Relaxed surfaces of Ge2As3P (Cm)

Miller indices refer to the conventional cell with roughly a = 7.3 Å, b = 7.2 Å, c = 5.5 Å, beta = 90.3°. A slab's termination, or an adsorbate's site, needn't be the most stable one. Unless it was free, the lattice is the bulk crystal's, which may come from another functional.

A (001) slab (9 As, 6 Ge and 3 P atoms), relaxed in r2SCAN with the first 6 atoms held:
18
Lattice="5.1548 0 0 -0.03 5.1547 0 0 0 27.9476" pbc="T T F"
As 1.724 1.69 12.46
As 3.444 3.421 12.46
Ge 0.017 2.571 13.98
Ge 2.554 5.122 13.98
P 0.846 4.283 15.364
As 4.37 0.78 15.487
As 1.714 1.697 6.944
As 3.438 3.431 6.944
Ge 0.009 2.578 8.467
Ge 2.547 5.131 8.467
P 0.837 4.293 9.848
As 4.362 0.788 9.974
As 1.736 1.682 17.975
As 3.453 3.409 17.975
Ge 0.027 2.559 19.493
Ge 2.567 5.113 19.493
P 0.855 4.275 20.874
As 4.379 0.771 21.006

A (010) slab (15 As, 10 Ge and 5 P atoms), relaxed in r2SCAN:
30
Lattice="5.5103 0 0 0.0175 7.3112 0 0 0 32.0361" pbc="T T F"
As 0.206 0.555 7.644
Ge 2.064 6.143 7.664
P 0.572 4.491 8.473
As 1.471 2.352 8.935
As 4.098 7.28 9.442
Ge 5.239 5.358 10.451
Ge 5.309 1.768 10.649
As 3.716 3.559 11.185
As 1.269 6.014 12.315
P 1.142 1.033 12.417
As 3.77 3.521 13.621
Ge 5.269 1.67 14.203
Ge 5.319 5.325 14.207
As 3.783 7.145 14.8
As 1.28 2.361 16.018
P 1.192 4.707 16.018
As 3.783 7.145 17.236
Ge 5.269 1.67 17.833
Ge 5.319 5.325 17.829
As 3.77 3.521 18.415
P 1.142 1.033 19.619
As 1.269 6.014 19.721
As 3.716 3.559 20.851
Ge 5.309 1.768 21.387
Ge 5.239 5.358 21.585
As 4.098 7.28 22.594
As 1.471 2.352 23.101
P 0.572 4.491 23.563
As 0.206 0.555 24.393
Ge 2.064 6.143 24.372

A (112) slab (15 As, 10 Ge and 5 P atoms), relaxed in r2SCAN with the first 12 atoms held:
30
Lattice="5.1548 0 0 -0.0693 11.6979 0 0 0 28.2822" pbc="T T F"
As 0.744 9.099 11.806
Ge 5.096 6.81 12.293
P 4.237 10.498 12.693
As 1.669 5.344 13.233
Ge 2.529 9.106 13.519
As 3.39 6.871 14.048
As 0.783 1.948 14.234
Ge 5.066 11.357 14.721
P 4.277 3.347 15.121
As 1.639 9.891 15.661
Ge 2.569 1.955 15.947
As 3.36 11.418 16.476
As 0.847 0.47 6.705
P 4.377 1.541 7.857
Ge 2.419 0.471 8.391
As 0.783 4.583 9.373
Ge 5.133 2.317 9.926
P 4.273 5.976 10.26
As 1.72 0.82 10.714
Ge 2.563 4.587 11.085
As 3.392 2.346 11.629
As 0.757 6.438 16.559
Ge 5.108 4.187 17.15
P 4.253 7.845 17.397
As 1.692 2.741 18.1
Ge 2.542 6.524 18.243
As 3.391 4.313 18.9
Ge 4.944 8.55 19.506
As 1.798 7.55 20.341
As 3.434 9.115 21.125

A (11-2) slab (15 As, 10 Ge and 5 P atoms), relaxed in r2SCAN with the first 10 atoms held:
30
Lattice="5.1548 0 0 0.0506 11.6814 0 0 0 25.7794" pbc="T T F"
Ge 5.117 0.329 11.122
P 4.288 2.492 11.535
As 1.71 7.498 11.813
Ge 2.6 9.715 12.35
As 3.431 5.972 12.629
As 0.815 11.143 13.296
Ge 5.137 7.465 13.554
P 4.308 9.628 13.966
As 1.68 2.953 14.245
Ge 2.57 5.17 14.782
As 1.802 5.188 7.091
As 3.377 3.404 7.717
Ge 2.598 7.487 7.816
Ge 5.138 4.803 8.677
As 1.67 0.364 9.376
P 4.188 6.766 9.454
As 0.831 8.147 9.534
Ge 2.6 2.57 9.888
As 3.447 10.519 10.184
As 0.816 3.961 10.845
As 3.388 1.415 15.066
As 0.78 6.607 15.737
Ge 5.101 2.919 15.971
P 4.276 5.082 16.389
As 1.834 10.028 16.823
Ge 2.527 0.658 17.234
As 3.428 8.461 17.752
Ge 4.967 10.131 18.084
As 0.746 2.09 18.154
P 4.256 0.563 18.796
